Relaxed structures from a DFT study of O2 adsorbed on hydroxylated monoclinic HfO2(001), with 7.6 bridging OH per nm²

They can include metastable forms and reference structures, such as a clean host or a free molecule. Learned potentials proposed many of the starting structures, and made any amorphous part.

A slab (H16Hf32O74, net moment 2 μB), relaxed in r2SCAN+rVV10 with the first 36 atoms held:
122
Lattice="10.179 0 0 0 10.3684 0 0 0 28" pbc="T T F"
H 3.292 1.962 5
H 8.381 1.962 5.001
H 3.289 7.146 5
H 8.379 7.145 5
O 3.831 1.323 5.473
O 8.92 1.323 5.473
O 3.829 6.508 5.472
O 8.919 6.507 5.472
H 0.565 0.193 5.641
H 5.654 0.192 5.641
H 0.564 5.377 5.64
H 5.653 5.374 5.643
O 4.339 3.885 5.775
O 9.429 3.885 5.775
O 4.34 9.069 5.774
O 9.429 9.069 5.774
O 1.188 0.791 6.1
O 6.277 0.791 6.099
O 1.187 5.975 6.099
O 6.276 5.973 6.1
Hf 2.993 4.966 6.691
Hf 8.083 4.966 6.691
Hf 2.994 10.15 6.691
Hf 8.083 10.15 6.691
Hf 5.069 2.405 6.925
Hf 10.159 2.406 6.925
Hf 5.069 7.59 6.924
Hf 10.158 7.59 6.924
O 1.733 3.438 7.218
O 6.823 3.437 7.218
O 1.733 8.621 7.218
O 6.823 8.621 7.218
O 3.591 1.225 8.029
O 8.681 1.225 8.029
O 3.591 6.409 8.028
O 8.681 6.409 8.028
O 4.034 3.887 8.312
O 9.123 3.887 8.313
O 4.034 9.072 8.312
O 9.123 9.071 8.312
O 0.815 1.644 8.835
O 5.905 1.642 8.834
O 0.814 6.828 8.835
O 5.905 6.827 8.834
Hf 2.463 2.772 9.203
Hf 7.552 2.772 9.203
Hf 2.463 7.955 9.202
Hf 7.552 7.955 9.203
Hf 4.699 0.218 9.655
Hf 9.789 0.218 9.655
Hf 4.7 5.402 9.656
Hf 9.789 5.402 9.656
O 1.299 4.261 9.944
O 6.387 4.258 9.949
O 1.297 9.441 9.947
O 6.386 9.442 9.947
O 3.13 1.327 10.597
O 8.219 1.327 10.597
O 3.13 6.511 10.597
O 8.219 6.511 10.598
O 3.624 3.838 10.876
O 8.712 3.84 10.879
O 3.622 9.023 10.877
O 8.712 9.022 10.877
O 0.361 0.902 11.533
O 5.453 0.906 11.532
O 0.361 6.087 11.536
O 5.453 6.089 11.534
Hf 2.055 4.947 11.819
Hf 7.147 4.95 11.823
Hf 2.054 10.131 11.819
Hf 7.145 10.133 11.82
Hf 4.291 2.401 12.272
Hf 9.377 2.399 12.273
Hf 4.285 7.583 12.273
Hf 9.376 7.584 12.275
O 0.866 3.499 12.615
O 5.952 3.51 12.628
O 0.859 8.693 12.628
O 5.945 8.696 12.627
O 2.716 1.279 13.168
O 7.799 1.283 13.171
O 2.707 6.465 13.171
O 7.803 6.467 13.174
O 3.174 3.947 13.437
O 8.266 3.951 13.447
O 3.171 9.13 13.44
O 8.26 9.132 13.438
O 5.002 1.758 14.272
O 10.093 1.753 14.264
O 4.995 6.943 14.268
O 10.085 6.947 14.28
Hf 1.682 2.754 14.534
Hf 6.768 2.766 14.547
Hf 1.677 7.946 14.546
Hf 6.763 7.946 14.543
Hf 3.748 0.214 14.791
Hf 8.834 0.217 14.788
Hf 3.743 5.399 14.791
Hf 8.833 5.405 14.804
O 0.486 4.384 15.306
O 5.568 4.401 15.338
O 0.479 9.586 15.338
O 5.568 9.582 15.343
O 2.399 1.29 15.716
O 7.492 1.3 15.719
O 2.397 6.478 15.72
O 7.458 6.472 15.714
H 1.097 4.981 15.783
H 6.189 5.02 15.778
H 1.101 10.194 15.788
H 6.189 10.185 15.8
O 2.914 3.847 15.994
O 8.009 3.854 16.007
O 2.917 9.033 15.998
O 8.004 9.036 15.992
H 3.446 3.203 16.468
H 8.541 3.201 16.468
H 3.453 8.387 16.464
H 8.547 8.413 16.48
O 9.904 6.162 17.517
O 10.156 7.327 17.703

A slab (H16Hf32O74, net moment 2 μB), relaxed in r2SCAN+rVV10 with the first 36 atoms held:
122
Lattice="10.179 0 0 0 10.3684 0 0 0 28" pbc="T T F"
H 3.292 1.962 5
H 8.381 1.962 5.001
H 3.289 7.146 5
H 8.379 7.145 5
O 3.831 1.323 5.473
O 8.92 1.323 5.473
O 3.829 6.508 5.472
O 8.919 6.507 5.472
H 0.565 0.193 5.641
H 5.654 0.192 5.641
H 0.564 5.377 5.64
H 5.653 5.374 5.643
O 4.339 3.885 5.775
O 9.429 3.885 5.775
O 4.34 9.069 5.774
O 9.429 9.069 5.774
O 1.188 0.791 6.1
O 6.277 0.791 6.099
O 1.187 5.975 6.099
O 6.276 5.973 6.1
Hf 2.993 4.966 6.691
Hf 8.083 4.966 6.691
Hf 2.994 10.15 6.691
Hf 8.083 10.15 6.691
Hf 5.069 2.405 6.925
Hf 10.159 2.406 6.925
Hf 5.069 7.59 6.924
Hf 10.158 7.59 6.924
O 1.733 3.438 7.218
O 6.823 3.437 7.218
O 1.733 8.621 7.218
O 6.823 8.621 7.218
O 3.591 1.225 8.029
O 8.681 1.225 8.029
O 3.591 6.409 8.028
O 8.681 6.409 8.028
O 4.033 3.887 8.313
O 9.124 3.887 8.312
O 4.034 9.071 8.312
O 9.123 9.072 8.312
O 0.815 1.643 8.834
O 5.904 1.643 8.835
O 0.815 6.827 8.834
O 5.903 6.828 8.835
Hf 2.462 2.772 9.203
Hf 7.552 2.772 9.202
Hf 2.462 7.955 9.202
Hf 7.552 7.955 9.202
Hf 4.699 0.217 9.655
Hf 9.789 0.218 9.655
Hf 4.699 5.402 9.656
Hf 9.79 5.402 9.656
O 1.298 4.258 9.95
O 6.388 4.261 9.944
O 1.297 9.441 9.947
O 6.386 9.441 9.947
O 3.13 1.327 10.597
O 8.219 1.327 10.597
O 3.129 6.511 10.598
O 8.219 6.511 10.597
O 3.622 3.84 10.879
O 8.713 3.838 10.876
O 3.622 9.022 10.877
O 8.711 9.023 10.877
O 0.363 0.906 11.531
O 5.45 0.902 11.532
O 0.363 6.089 11.534
O 5.45 6.087 11.536
Hf 2.058 4.95 11.823
Hf 7.144 4.947 11.819
Hf 2.055 10.132 11.819
Hf 7.144 10.132 11.819
Hf 4.287 2.399 12.272
Hf 9.38 2.401 12.272
Hf 4.287 7.584 12.275
Hf 9.375 7.582 12.273
O 0.863 3.51 12.629
O 5.955 3.498 12.614
O 0.855 8.696 12.627
O 5.948 8.693 12.628
O 2.709 1.283 13.171
O 7.806 1.279 13.168
O 2.713 6.467 13.174
O 7.796 6.465 13.171
O 8.264 3.947 13.437
O 3.177 3.951 13.448
O 3.17 9.132 13.438
O 8.26 9.13 13.441
O 5.004 1.752 14.262
O 10.092 1.758 14.272
O 4.995 6.948 14.281
O 10.084 6.943 14.267
Hf 1.678 2.766 14.547
Hf 6.772 2.754 14.533
Hf 1.673 7.946 14.542
Hf 6.766 7.946 14.546
Hf 3.745 0.217 14.788
Hf 8.837 0.214 14.791
Hf 3.743 5.405 14.805
Hf 8.832 5.399 14.791
O 0.478 4.401 15.338
O 5.575 4.384 15.303
O 0.478 9.582 15.344
O 5.568 9.586 15.339
O 2.405 1.302 15.72
O 7.487 1.289 15.715
O 2.367 6.473 15.714
O 7.488 6.48 15.721
H 1.098 5.019 15.779
H 6.185 4.976 15.786
H 1.099 10.182 15.803
H 6.191 10.196 15.787
O 8.002 3.847 15.993
O 2.918 3.856 16.009
O 2.913 9.036 15.991
O 8.006 9.034 15.999
H 3.451 3.201 16.466
H 8.534 3.204 16.469
H 3.454 8.414 16.482
H 8.542 8.386 16.462
O 4.806 6.168 17.504
O 5.058 7.332 17.701

A slab (H16Hf32O74, net moment 2 μB), relaxed in r2SCAN+rVV10 with the first 36 atoms held:
122
Lattice="10.179 0 0 0 10.3684 0 0 0 28" pbc="T T F"
H 3.292 1.962 5
H 8.381 1.962 5.001
H 3.289 7.146 5
H 8.379 7.145 5
O 3.831 1.323 5.473
O 8.92 1.323 5.473
O 3.829 6.508 5.472
O 8.919 6.507 5.472
H 0.565 0.193 5.641
H 5.654 0.192 5.641
H 0.564 5.377 5.64
H 5.653 5.374 5.643
O 4.339 3.885 5.775
O 9.429 3.885 5.775
O 4.34 9.069 5.774
O 9.429 9.069 5.774
O 1.188 0.791 6.1
O 6.277 0.791 6.099
O 1.187 5.975 6.099
O 6.276 5.973 6.1
Hf 2.993 4.966 6.691
Hf 8.083 4.966 6.691
Hf 2.994 10.15 6.691
Hf 8.083 10.15 6.691
Hf 5.069 2.405 6.925
Hf 10.159 2.406 6.925
Hf 5.069 7.59 6.924
Hf 10.158 7.59 6.924
O 1.733 3.438 7.218
O 6.823 3.437 7.218
O 1.733 8.621 7.218
O 6.823 8.621 7.218
O 3.591 1.225 8.029
O 8.681 1.225 8.029
O 3.591 6.409 8.028
O 8.681 6.409 8.028
O 4.034 3.887 8.312
O 9.123 3.887 8.313
O 4.034 9.071 8.312
O 9.123 9.071 8.312
O 0.815 1.643 8.835
O 5.905 1.642 8.834
O 0.814 6.828 8.835
O 5.905 6.827 8.834
Hf 2.463 2.772 9.203
Hf 7.552 2.772 9.203
Hf 2.463 7.955 9.202
Hf 7.552 7.955 9.203
Hf 4.699 0.218 9.655
Hf 9.789 0.217 9.655
Hf 4.7 5.402 9.655
Hf 9.789 5.402 9.656
O 1.299 4.261 9.944
O 6.387 4.258 9.949
O 1.297 9.441 9.947
O 6.386 9.441 9.948
O 3.129 1.327 10.597
O 8.219 1.327 10.597
O 3.13 6.511 10.597
O 8.219 6.511 10.598
O 3.624 3.838 10.876
O 8.712 3.839 10.879
O 3.622 9.023 10.877
O 8.712 9.022 10.877
O 0.361 0.902 11.533
O 5.453 0.906 11.531
O 0.361 6.087 11.536
O 5.453 6.089 11.534
Hf 2.055 4.947 11.819
Hf 7.147 4.95 11.823
Hf 2.055 10.131 11.819
Hf 7.145 10.133 11.819
Hf 4.291 2.401 12.272
Hf 9.377 2.399 12.272
Hf 4.286 7.583 12.273
Hf 9.377 7.584 12.275
O 0.866 3.499 12.615
O 5.952 3.51 12.629
O 0.859 8.693 12.628
O 5.945 8.696 12.627
O 2.716 1.279 13.168
O 7.799 1.283 13.171
O 2.707 6.465 13.171
O 7.803 6.466 13.174
O 3.175 3.947 13.437
O 8.266 3.951 13.447
O 3.171 9.13 13.44
O 8.26 9.132 13.438
O 5.003 1.758 14.272
O 10.093 1.753 14.264
O 4.995 6.943 14.268
O 10.085 6.946 14.28
Hf 1.683 2.754 14.534
Hf 6.768 2.766 14.547
Hf 1.677 7.946 14.545
Hf 6.763 7.946 14.542
Hf 3.748 0.214 14.791
Hf 8.835 0.217 14.788
Hf 3.743 5.399 14.79
Hf 8.833 5.405 14.804
O 0.486 4.384 15.306
O 5.568 4.401 15.338
O 0.479 9.585 15.338
O 5.568 9.582 15.343
O 2.399 1.29 15.716
O 7.494 1.3 15.719
O 2.398 6.479 15.72
O 7.46 6.474 15.714
H 1.097 4.979 15.784
H 6.188 5.019 15.78
H 1.1 10.194 15.789
H 6.189 10.184 15.802
O 2.915 3.847 15.993
O 8.008 3.854 16.007
O 2.916 9.034 15.998
O 8.004 9.037 15.992
H 3.447 3.204 16.467
H 8.539 3.202 16.47
H 3.452 8.387 16.464
H 8.546 8.413 16.479
O 9.91 6.165 17.513
O 10.164 7.329 17.702

A slab (H16Hf32O74, net moment 2 μB), relaxed in r2SCAN+rVV10 with the first 36 atoms held:
122
Lattice="10.179 0 0 0 10.3684 0 0 0 28" pbc="T T F"
H 3.292 1.962 5
H 8.381 1.962 5.001
H 3.289 7.146 5
H 8.379 7.145 5
O 3.831 1.323 5.473
O 8.92 1.323 5.473
O 3.829 6.508 5.472
O 8.919 6.507 5.472
H 0.565 0.193 5.641
H 5.654 0.192 5.641
H 0.564 5.377 5.64
H 5.653 5.374 5.643
O 4.339 3.885 5.775
O 9.429 3.885 5.775
O 4.34 9.069 5.774
O 9.429 9.069 5.774
O 1.188 0.791 6.1
O 6.277 0.791 6.099
O 1.187 5.975 6.099
O 6.276 5.973 6.1
Hf 2.993 4.966 6.691
Hf 8.083 4.966 6.691
Hf 2.994 10.15 6.691
Hf 8.083 10.15 6.691
Hf 5.069 2.405 6.925
Hf 10.159 2.406 6.925
Hf 5.069 7.59 6.924
Hf 10.158 7.59 6.924
O 1.733 3.438 7.218
O 6.823 3.437 7.218
O 1.733 8.621 7.218
O 6.823 8.621 7.218
O 3.591 1.225 8.029
O 8.681 1.225 8.029
O 3.591 6.409 8.028
O 8.681 6.409 8.028
O 4.034 3.887 8.312
O 9.123 3.887 8.314
O 4.034 9.072 8.312
O 9.123 9.071 8.312
O 0.815 1.643 8.835
O 5.904 1.643 8.834
O 0.815 6.827 8.835
O 5.905 6.827 8.834
Hf 2.463 2.771 9.203
Hf 7.552 2.772 9.203
Hf 2.463 7.955 9.202
Hf 7.552 7.955 9.203
Hf 4.699 0.218 9.655
Hf 9.789 0.218 9.655
Hf 4.701 5.401 9.656
Hf 9.789 5.402 9.656
O 1.298 4.259 9.945
O 6.388 4.258 9.95
O 1.296 9.441 9.947
O 6.386 9.442 9.947
O 3.13 1.327 10.597
O 8.219 1.327 10.598
O 3.13 6.511 10.597
O 8.219 6.511 10.597
O 3.624 3.838 10.877
O 8.712 3.839 10.881
O 3.621 9.023 10.876
O 8.711 9.023 10.876
O 0.361 0.903 11.533
O 5.453 0.906 11.532
O 0.362 6.088 11.534
O 5.453 6.088 11.534
Hf 2.054 4.946 11.819
Hf 7.147 4.95 11.824
Hf 2.055 10.132 11.819
Hf 7.145 10.133 11.819
Hf 4.292 2.401 12.273
Hf 9.376 2.399 12.274
Hf 4.284 7.582 12.271
Hf 9.377 7.584 12.273
O 0.864 3.5 12.619
O 5.955 3.508 12.629
O 0.858 8.695 12.629
O 5.944 8.695 12.625
O 2.717 1.279 13.169
O 7.8 1.283 13.173
O 2.706 6.464 13.17
O 7.803 6.468 13.172
O 3.174 3.946 13.437
O 3.17 9.13 13.44
O 8.259 9.133 13.436
O 8.268 3.952 13.451
O 10.093 1.75 14.267
O 5.004 1.758 14.274
O 4.991 6.944 14.265
O 10.084 6.947 14.275
Hf 1.682 2.754 14.537
Hf 6.769 2.765 14.55
Hf 1.678 7.944 14.545
Hf 6.759 7.946 14.538
Hf 3.749 0.213 14.79
Hf 8.836 0.212 14.79
Hf 3.744 5.397 14.79
Hf 8.833 5.408 14.807
O 0.486 4.386 15.313
O 5.569 4.401 15.336
O 0.48 9.579 15.344
O 5.572 9.584 15.341
O 2.399 1.288 15.716
O 7.493 1.294 15.721
O 2.398 6.476 15.718
O 7.437 6.46 15.705
H 1.1 4.992 15.775
H 6.191 5.031 15.762
H 1.102 10.188 15.794
H 6.193 10.19 15.795
O 2.917 3.845 15.994
O 8.013 3.853 16.012
O 2.921 9.031 15.996
O 8.011 9.021 15.99
H 3.451 3.202 16.466
H 8.55 3.196 16.461
H 3.456 8.385 16.463
H 8.555 8.385 16.461
O 9.851 6.397 17.343
O 9.599 5.809 18.364

A slab (H16Hf32O74, net moment 2 μB), relaxed in r2SCAN+rVV10 with the first 36 atoms held:
122
Lattice="10.179 0 0 0 10.3684 0 0 0 28" pbc="T T F"
H 3.29 1.96 5
H 8.38 1.96 5
H 8.38 7.14 5
H 3.29 7.15 5
O 3.83 1.32 5.47
O 8.92 1.32 5.47
O 3.83 6.51 5.47
O 8.92 6.51 5.47
H 0.56 0.19 5.64
H 5.65 0.19 5.64
H 0.56 5.38 5.64
H 5.65 5.37 5.64
O 4.34 3.88 5.78
O 9.43 3.88 5.78
O 4.34 9.07 5.77
O 9.43 9.07 5.77
O 1.19 0.79 6.1
O 6.28 0.79 6.1
O 1.19 5.98 6.1
O 6.28 5.97 6.1
Hf 2.99 4.97 6.69
Hf 8.08 4.97 6.69
Hf 2.99 10.15 6.69
Hf 8.08 10.15 6.69
Hf 5.07 2.4 6.92
Hf 10.16 2.41 6.92
Hf 5.07 7.59 6.92
Hf 10.16 7.59 6.92
O 1.73 3.44 7.22
O 6.82 3.44 7.22
O 1.73 8.62 7.22
O 6.82 8.62 7.22
O 3.59 1.23 8.03
O 8.68 1.23 8.03
O 3.59 6.41 8.03
O 8.68 6.41 8.03
O 4.03 3.89 8.313
O 9.122 3.89 8.312
O 4.032 9.073 8.309
O 9.121 9.074 8.309
O 0.815 1.644 8.834
O 5.905 1.641 8.832
O 0.815 6.827 8.833
O 5.903 6.827 8.832
Hf 2.462 2.773 9.204
Hf 7.552 2.772 9.201
Hf 2.462 7.956 9.204
Hf 7.551 7.955 9.203
Hf 4.698 0.219 9.655
Hf 9.788 0.22 9.654
Hf 4.698 5.402 9.655
Hf 9.79 5.402 9.656
O 6.386 4.259 9.946
O 1.295 9.442 9.947
O 6.384 9.44 9.948
O 1.297 4.259 9.951
O 3.129 1.328 10.598
O 8.218 1.327 10.597
O 3.128 6.511 10.598
O 8.219 6.511 10.597
O 3.621 3.84 10.882
O 8.713 3.839 10.877
O 3.621 9.023 10.875
O 8.709 9.024 10.875
O 0.362 0.907 11.531
O 5.45 0.905 11.531
O 0.362 6.09 11.535
O 5.451 6.089 11.534
Hf 7.143 4.946 11.819
Hf 2.057 4.95 11.825
Hf 2.054 10.134 11.819
Hf 7.143 10.133 11.819
Hf 4.286 2.4 12.275
Hf 9.38 2.402 12.273
Hf 4.287 7.585 12.273
Hf 9.372 7.583 12.272
O 0.864 3.509 12.63
O 5.952 3.501 12.62
O 0.853 8.697 12.625
O 5.946 8.696 12.629
O 2.709 1.284 13.173
O 7.805 1.28 13.169
O 2.713 6.469 13.172
O 7.794 6.465 13.17
O 8.262 3.946 13.437
O 3.168 9.134 13.436
O 8.259 9.131 13.439
O 3.177 3.953 13.451
O 5.003 1.75 14.267
O 10.092 1.759 14.274
O 4.994 6.947 14.274
O 10.079 6.945 14.265
Hf 1.679 2.766 14.55
Hf 6.77 2.755 14.537
Hf 1.669 7.946 14.538
Hf 6.766 7.945 14.545
Hf 3.745 0.213 14.79
Hf 8.837 0.214 14.79
Hf 3.742 5.408 14.807
Hf 8.833 5.398 14.79
O 0.479 4.402 15.336
O 5.575 4.387 15.314
O 0.481 9.584 15.342
O 5.568 9.58 15.344
O 2.403 1.295 15.721
O 7.488 1.288 15.717
O 2.346 6.461 15.705
O 7.486 6.476 15.718
H 1.1 5.032 15.761
H 6.189 4.993 15.775
H 1.102 10.19 15.795
H 6.19 10.189 15.793
O 8.006 3.846 15.994
O 2.922 3.853 16.012
O 2.921 9.021 15.99
O 8.009 9.031 15.996
H 3.46 3.196 16.46
H 8.541 3.203 16.466
H 3.466 8.386 16.459
H 8.544 8.385 16.463
O 4.764 6.41 17.339
O 4.535 5.823 18.367
